Relaxed structures from a DFT study of an O vacancy near the interface of amorphous HfO2 on amorphous In3GaZn2O8

They can include metastable forms and reference structures, such as a clean host or a free molecule. Learned potentials proposed many of the starting structures, and made any amorphous part.

A periodic cell (Ga20Hf80In60O319Zn40, charge +1, net moment 1 μB), relaxed in HSE06:
519
Lattice="11 11 0 -11 11 0 0 0 26.6804" pbc="T T T"
O 4.345 5.802 0.325
In 1.712 9.253 0.258
O 4.347 16.785 0.33
In 1.723 20.243 0.262
O -5.955 11.025 0.531
O 5.045 11.046 0.535
O -7.519 8.292 0.729
O 3.473 8.305 0.717
Ga 0.837 15.079 0.749
Ga 0.835 4.077 0.757
O -0.486 5.399 0.923
In -1.35 12.824 0.94
O -0.487 16.397 0.912
In -1.355 1.824 0.956
O 0.404 7.798 1.121
Zn -5.95 12.874 1.115
Zn 5.074 12.902 1.112
O 0.418 18.783 1.118
O -3.964 5.307 1.436
Zn -4.097 7.392 1.422
Zn 6.91 7.421 1.421
O -3.963 16.333 1.421
O -3.579 9.681 1.476
O 7.438 9.674 1.469
O -2.145 7.359 1.569
O -2.133 18.366 1.584
In -1.392 9.402 1.782
In -1.378 20.405 1.791
O 0.62 2.587 1.925
O 0.7 10.23 1.895
In -9.085 11.935 1.946
In 1.914 11.955 1.916
O 0.608 13.596 1.911
O 0.708 21.209 1.9
O 1.945 5.079 1.957
In -6.147 9.527 1.967
In 4.842 9.539 1.957
O 1.949 16.072 1.961
In 3.652 6.55 2.096
In 3.664 17.535 2.108
Zn -3.782 11.425 2.305
Zn 7.217 11.418 2.291
In -2.101 16.281 2.341
In -2.094 5.266 2.356
Ga 0.729 6.465 2.4
O 3.567 13.166 2.442
Zn -5.093 15.143 2.373
Ga 0.739 17.46 2.401
O -1.756 11.419 2.457
O 9.244 11.413 2.491
O -7.43 13.138 2.477
O -4.545 13.302 2.477
O 6.457 13.294 2.515
Zn 5.946 15.141 2.467
O -1.81 3.203 2.771
O -5.619 7.633 2.764
O 5.373 7.648 2.75
O -1.81 14.23 2.773
O 3.106 10.425 2.928
O -7.884 10.411 2.957
Zn 3.03 3.835 3.246
O 2.112 7.368 3.27
Zn 3.017 14.828 3.271
O 2.117 18.358 3.284
O 4.609 5.055 3.42
O 5.761 10.723 3.548
O 4.603 16.047 3.457
O -5.246 10.716 3.559
O -0.513 5.997 3.656
In 1.516 9.262 3.679
O -0.496 16.957 3.654
In 1.526 20.252 3.701
O -0.76 9.118 3.878
Zn -6.814 11.84 3.919
Zn 4.2 11.857 3.857
Zn -3.247 13.497 3.924
O -0.736 20.096 3.895
In 0.027 3.3 4.005
Zn 7.783 13.428 3.97
In -0.001 14.392 4.008
O -3.106 5.62 4.24
O -3.086 16.64 4.248
O 0.704 1.232 4.329
O 0.638 12.324 4.327
In -1.063 11.14 4.492
In 9.941 11.119 4.528
In 5.75 6.599 4.633
In -1.784 18.393 4.641
O 1.855 3.994 4.731
In -5.241 6.581 4.665
In -1.779 7.4 4.651
O 7.264 8.115 4.845
O 1.846 15.023 4.761
O -3.736 8.094 4.879
O -3.007 11.705 4.859
O 8.005 11.67 4.95
In -4.398 9.931 5.306
In 6.604 9.944 5.317
O 3.444 12.317 5.519
O -1.197 3.632 5.624
O -7.452 12.272 5.636
O -3.962 14.134 5.645
O 3.807 6.919 5.673
O 1.804 9.338 5.735
O 7.058 14.082 5.68
O -1.209 14.696 5.668
O 3.826 17.954 5.683
Ga -2.906 4.633 5.837
O -9.163 9.358 5.766
Ga -2.925 15.68 5.869
In 2.579 5.262 6.19
In 2.614 16.297 6.201
O -4.688 5.498 6.344
O 4.707 9.709 6.324
In -9.423 11.966 6.276
In 1.502 12.081 6.254
O -4.676 16.57 6.334
O -6.223 9.708 6.439
O -1.096 7.889 6.538
Ga -7.656 8.509 6.544
Ga 3.304 8.483 6.498
O -0.404 11.039 6.529
O 10.626 10.976 6.532
O -1.125 18.828 6.551
In -3.348 12.44 6.814
Ga 4.228 11.402 6.926
Zn -5.505 14.613 6.878
Zn 5.492 14.586 6.86
Zn 0.267 9.183 6.972
In 7.597 12.414 6.954
Zn 0.258 20.112 6.959
O -3.529 10.381 7.149
Ga -6.65 11.412 7.099
O 7.4 10.352 7.207
O -2.179 5.246 7.443
O 5.538 12.572 7.408
O 3.817 4.283 7.476
O 1.002 5.463 7.467
O -5.333 12.616 7.517
O 3.825 15.272 7.482
O -2.223 16.224 7.549
O 1.024 16.511 7.471
In -0.413 3.9 7.645
In -0.384 14.968 7.642
O 0.856 2.162 7.907
Ga -1.81 6.967 7.911
O 2.697 11.274 7.918
O 0.801 13.219 7.935
O -8.228 11.216 7.998
Ga -1.891 17.996 7.96
O -1.934 2.282 8.065
O -2.014 13.268 8.094
Zn -4.79 17.154 8.126
Zn -4.632 6.009 8.166
O 2.754 8.117 8.224
O 2.78 19.093 8.251
In -0.716 11.607 8.584
In 10.29 11.565 8.562
O -3.43 7.488 8.703
O 7.506 7.54 8.74
O 6.322 15.055 8.812
O -4.738 15.176 8.75
O 0.414 20.726 8.849
Zn 1.472 6.687 8.948
O 0.408 9.775 8.879
In -3.957 9.522 8.978
Zn 1.464 17.702 8.975
In 6.994 9.667 9.094
O -0.567 6.991 9.271
Zn -8.842 12.877 9.349
O -0.606 18.024 9.296
Zn 5.394 12.331 9.427
Zn 2.09 12.933 9.379
In 4.253 4.458 9.539
In 2.59 9.774 9.536
In -2.933 14.64 9.541
In 4.29 15.46 9.528
In -8.524 9.724 9.569
O 4.974 10.395 9.58
O -5.663 10.596 9.564
Zn -5.323 12.526 9.56
In -2.98 3.341 9.737
O 8.998 10.029 9.742
O -2.052 10.125 9.683
O 7.264 12.238 9.723
O -0.966 4.208 9.774
O -5.731 6.4 9.818
O 5.223 6.445 9.83
O -0.912 15.256 9.806
O -6.995 13.434 9.876
O 3.941 13.457 9.892
O 2.631 5.654 10.249
O 2.645 16.646 10.248
Ga -0.49 8.772 10.261
Ga -0.559 19.804 10.265
O -0.594 1.171 10.52
O -3.679 12.956 10.468
O -0.688 12.275 10.567
O 1.318 8.051 10.713
O 2.248 11.44 10.733
O 1.305 19.057 10.735
Ga -1.191 5.881 10.761
O -8.72 11.417 10.763
Ga -1.164 16.929 10.802
In -4.011 7.006 11.002
In 6.982 7.031 10.969
O -4.314 9.018 11.137
O 6.61 9.053 11.148
In 3.771 18.157 11.141
O 1.65 2.949 11.171
O -2.977 5.254 11.165
In 3.747 7.17 11.166
In -2.497 11.487 11.235
O 1.577 13.946 11.219
O -2.97 16.206 11.16
O -1.819 7.664 11.28
O -7.327 9.152 11.335
In 8.501 11.577 11.25
O -1.892 18.637 11.335
O 3.547 9.144 11.55
Ga -5.762 10.137 11.47
Ga 5.14 10.12 11.547
In -0.39 3.009 11.566
In -0.457 14.069 11.69
O -2.492 2.695 11.754
Zn -10.273 11.367 11.872
Zn 0.709 11.412 11.862
In -7.453 12.89 11.907
In 3.522 12.904 11.929
O 4.045 4.052 12.087
In 2.031 4.759 12.112
O -0.248 9.7 12.053
O 4.018 15.043 12.121
In 2.023 15.768 12.113
O -0.254 20.67 12.085
O -0.128 5.216 12.156
O 5.382 11.877 12.224
O -0.076 16.35 12.188
O -5.613 11.851 12.254
O -5.611 6.719 12.543
O 5.42 6.719 12.531
In 1.306 8.336 12.783
In 1.247 19.285 12.813
Zn -2.959 4.187 12.907
Zn -2.87 15.207 12.893
O -2.971 10.688 13.025
O 8.015 10.691 13.015
O 2.591 6.591 13.149
In -1.9 8.768 13.065
In -1.933 19.8 13.094
O -0.188 1.516 13.164
Ga 5.026 5.046 13.235
O -0.257 12.488 13.189
O 2.594 17.601 13.156
Ga 4.959 16.07 13.279
O 2.562 11.984 13.549
O -8.394 12.003 13.563
O -5.816 9.82 13.658
O 5.192 9.846 13.672
O -4.543 15.04 13.745
O -0.312 7.485 13.836
O 6.384 15.079 13.801
O 1.226 3.925 13.946
O 1.185 14.914 13.949
O -0.357 18.514 13.914
Zn -5.137 8.029 13.976
Zn 5.851 8.031 13.978
O -3.279 7.697 14.066
O 7.705 7.711 14.097
Hf -4.674 11.386 14.218
Hf 6.344 11.411 14.216
Zn -7.632 10.368 14.329
Zn 3.359 10.364 14.329
O -1.806 4.584 14.41
Hf -0.037 5.57 14.36
O -1.782 15.581 14.43
Hf -0.026 16.594 14.398
O 2.235 8.753 14.638
O 2.229 19.767 14.629
Hf 1.194 2.026 14.69
Zn 9.787 11.746 14.721
Hf 1.165 13.016 14.706
Zn -1.223 11.69 14.772
O 4.357 5.282 14.962
O 4.307 16.297 15.009
O -5.795 12.921 15.086
O 5.196 12.923 15.098
Hf 3.133 6.978 15.32
Hf 3.134 18.007 15.347
O 0.497 10.931 15.397
O -10.511 10.957 15.393
O -2.951 11.403 15.404
O 8.068 11.451 15.385
Zn -2.717 6.72 15.574
Zn -2.709 17.728 15.587
O -0.552 2.446 15.673
O -6.104 7.967 15.676
O 4.883 7.962 15.673
O -0.568 13.413 15.695
O 1.485 5.901 15.802
Hf -5.161 14.882 15.751
Hf 5.817 14.895 15.779
O 1.485 16.918 15.82
O -0.993 5.953 16.238
O -5.175 10.758 16.183
O 5.859 10.763 16.184
O -8.531 13.395 16.231
O 2.449 13.376 16.228
O -7.896 10.729 16.286
O 3.12 10.714 16.284
O -0.997 16.952 16.267
Hf -1.749 3.869 16.436
O -4.051 5.449 16.385
O -3.504 13.79 16.372
O 7.48 13.807 16.386
O -4.031 16.431 16.38
Hf -1.743 14.859 16.457
Hf -9.635 9.748 16.686
Hf 1.382 9.723 16.692
Hf -6.662 12.219 16.847
Hf 4.339 12.208 16.852
O -3.358 7.942 17.059
O 7.636 7.939 17.066
O 2.468 7.821 17.237
Hf -5.191 8.935 17.206
Hf 5.804 8.931 17.2
O 2.477 18.841 17.249
Hf -3.216 11.92 17.327
Hf 7.782 11.92 17.318
O -6.289 14.386 17.329
O 4.654 14.391 17.342
O -0.207 8.29 17.384
O -0.208 19.297 17.39
O 0.13 4.124 17.598
Hf 0.649 6.419 17.633
O 0.142 15.117 17.601
O -1.529 10.694 17.674
O 9.466 10.694 17.673
Hf 0.65 17.428 17.655
Hf 2 3.322 17.914
Hf 2.023 14.322 17.914
O -1.76 2.089 18.247
O -2.365 4.668 18.214
O -2.367 15.655 18.228
Hf -1.958 8.815 18.346
O -5.056 12.269 18.328
O 5.945 12.273 18.325
O -1.756 13.088 18.25
Hf -3.92 17.021 18.349
Hf -1.963 19.816 18.35
Hf -3.92 6.028 18.352
O -5.691 7.396 18.435
O 5.309 7.392 18.432
O -6.507 9.9 18.53
O 4.494 9.897 18.526
O -3.782 10.027 18.518
O 7.216 10.025 18.52
O -9.717 10.687 18.477
O 1.294 10.674 18.478
O 2.184 5.187 18.704
O -7.636 12.911 18.68
O 3.364 12.888 18.678
O 2.185 16.193 18.709
O 0.891 2.144 19.128
O 0.902 13.141 19.125
Hf -0.521 0.578 19.237
Hf -0.509 11.574 19.232
O -5.019 15.817 19.338
O 5.977 15.812 19.322
Hf -0.952 3.691 19.437
Hf -7.371 8.158 19.408
Hf 3.638 8.153 19.418
Hf -5.753 14.001 19.449
Hf -0.941 14.686 19.443
O -0.306 5.896 19.502
O -2.653 7.199 19.499
Hf 5.244 13.999 19.451
O -0.307 16.89 19.507
O -2.653 18.191 19.497
O 1.516 18.734 19.749
O 1.527 7.736 19.757
O -0.976 9.496 19.997
Hf -5.107 10.703 20.032
Hf 5.896 10.699 20.032
O -0.984 20.499 20.002
Hf -8.503 11.692 20.092
Hf 2.502 11.685 20.094
O -4.171 13.446 20.513
O 6.828 13.453 20.517
Hf 1.537 5.793 20.635
Hf 1.538 16.793 20.639
O -1.169 1.958 20.709
O -2.285 4.517 20.73
O 3.637 6.556 20.66
O -8.283 9.731 20.747
O -6.486 12.042 20.726
O 4.52 12.042 20.726
O -1.16 12.952 20.705
O -2.273 15.508 20.742
O 3.632 17.567 20.663
O 2.724 9.729 20.756
O -5.934 9.032 20.908
O 5.069 9.029 20.908
O 0.487 4.007 21.032
O -10.363 11.202 21.004
O 0.642 11.197 21.003
O 0.499 15.003 21.031
Hf -1.691 6.355 21.138
Hf -1.692 17.354 21.141
Hf 0.714 9.086 21.194
O -6.688 14.692 21.161
O 4.304 14.695 21.154
Hf 0.711 20.088 21.193
O -3.681 10.637 21.382
O 7.321 10.64 21.383
O -8.697 12.938 21.719
O 2.308 12.932 21.719
O 0.116 6.992 21.879
O 0.116 17.993 21.879
Hf -3.515 14.497 21.998
Hf 7.494 14.498 22.003
Hf 0.321 2.162 22.082
O -2.949 7.613 22.103
Hf 0.327 13.156 22.078
O -2.948 18.62 22.1
Hf 4.398 5.495 22.24
Hf 4.399 16.498 22.235
O -4.584 5.217 22.394
O -4.583 16.221 22.394
O 2.261 5.642 22.536
O 2.263 16.643 22.539
Hf -7.095 9.148 22.604
Hf 3.904 9.154 22.607
Hf -2.785 9.528 22.664
Hf 8.22 9.533 22.665
Hf -6.843 13.155 22.659
Hf 4.162 13.156 22.655
O 1.968 8.572 22.828
O -0.769 9.407 22.795
O 1.968 19.571 22.824
O -0.765 20.412 22.799
O -2.134 5.365 23.079
O -6.788 11.042 23.125
O 4.222 11.048 23.124
O -2.133 16.377 23.082
O -2.099 2.625 23.283
O -6.202 7.381 23.277
O 4.797 7.386 23.276
O -4.803 13.365 23.262
O 6.202 13.368 23.264
O -2.102 13.628 23.274
O 4.043 4.053 23.648
O 4.043 15.056 23.64
O 0.606 0.689 23.724
O 0.604 11.686 23.716
O 0.429 3.258 23.823
Hf -3.725 6.59 23.804
Hf 1.355 6.873 23.822
O 0.429 14.258 23.814
Hf -3.722 17.596 23.802
Hf 1.359 17.874 23.824
O -2.375 10.918 24.241
O -3.71 8.651 24.266
O 7.296 8.654 24.266
O 8.627 10.92 24.252
Hf -1.277 15.221 24.547
Hf -1.277 4.224 24.556
O -7.785 12.829 24.567
O 3.215 12.833 24.559
Hf -0.48 10.257 24.682
Hf -3.452 12.704 24.668
Hf 7.545 12.711 24.677
Hf -0.476 21.259 24.689
O 3.752 9.221 24.85
O -0.057 5.919 24.913
O -7.25 9.21 24.854
O -4.858 11.202 24.945
O 6.149 11.202 24.948
O -0.058 16.92 24.906
O -5.233 5.813 25.006
O 5.766 5.82 25.001
O 2.818 6.32 25.045
O 2.818 17.317 25.049
O 0.592 8.516 25.24
O 0.599 19.514 25.242
Hf 1.178 1.912 25.263
Hf -6.866 11.124 25.268
Hf 4.14 11.134 25.269
Hf 1.178 12.911 25.253
O -2.955 3.514 25.49
O -2.573 6.25 25.484
O -2.96 14.513 25.479
O -2.575 17.258 25.489
Hf 3.851 4.359 25.613
Hf -6.499 7.402 25.593
Hf 4.5 7.411 25.586
Hf 3.856 15.349 25.606
Hf -3.698 9.903 26.078
Hf 7.314 9.903 26.074
O -0.142 0.58 26.195
O -0.398 3.13 26.218
O -1.696 9.161 26.217
O -0.139 11.579 26.185
O -0.4 14.13 26.204
O -1.686 20.158 26.22
O 2.169 3.521 26.284
Zn -4.236 4.691 26.312
O 2.169 14.52 26.277
Zn -4.224 15.706 26.297
Hf -0.967 7.118 26.364
O 5.273 14.197 26.401
Hf -0.958 18.117 26.361
O -8.612 11.301 26.517
O 2.386 11.306 26.505
O -5.742 14.226 26.453
O -4.947 8.311 26.559
O 6.049 8.325 26.553
O -3.034 11.968 26.617
O 7.964 11.969 26.634
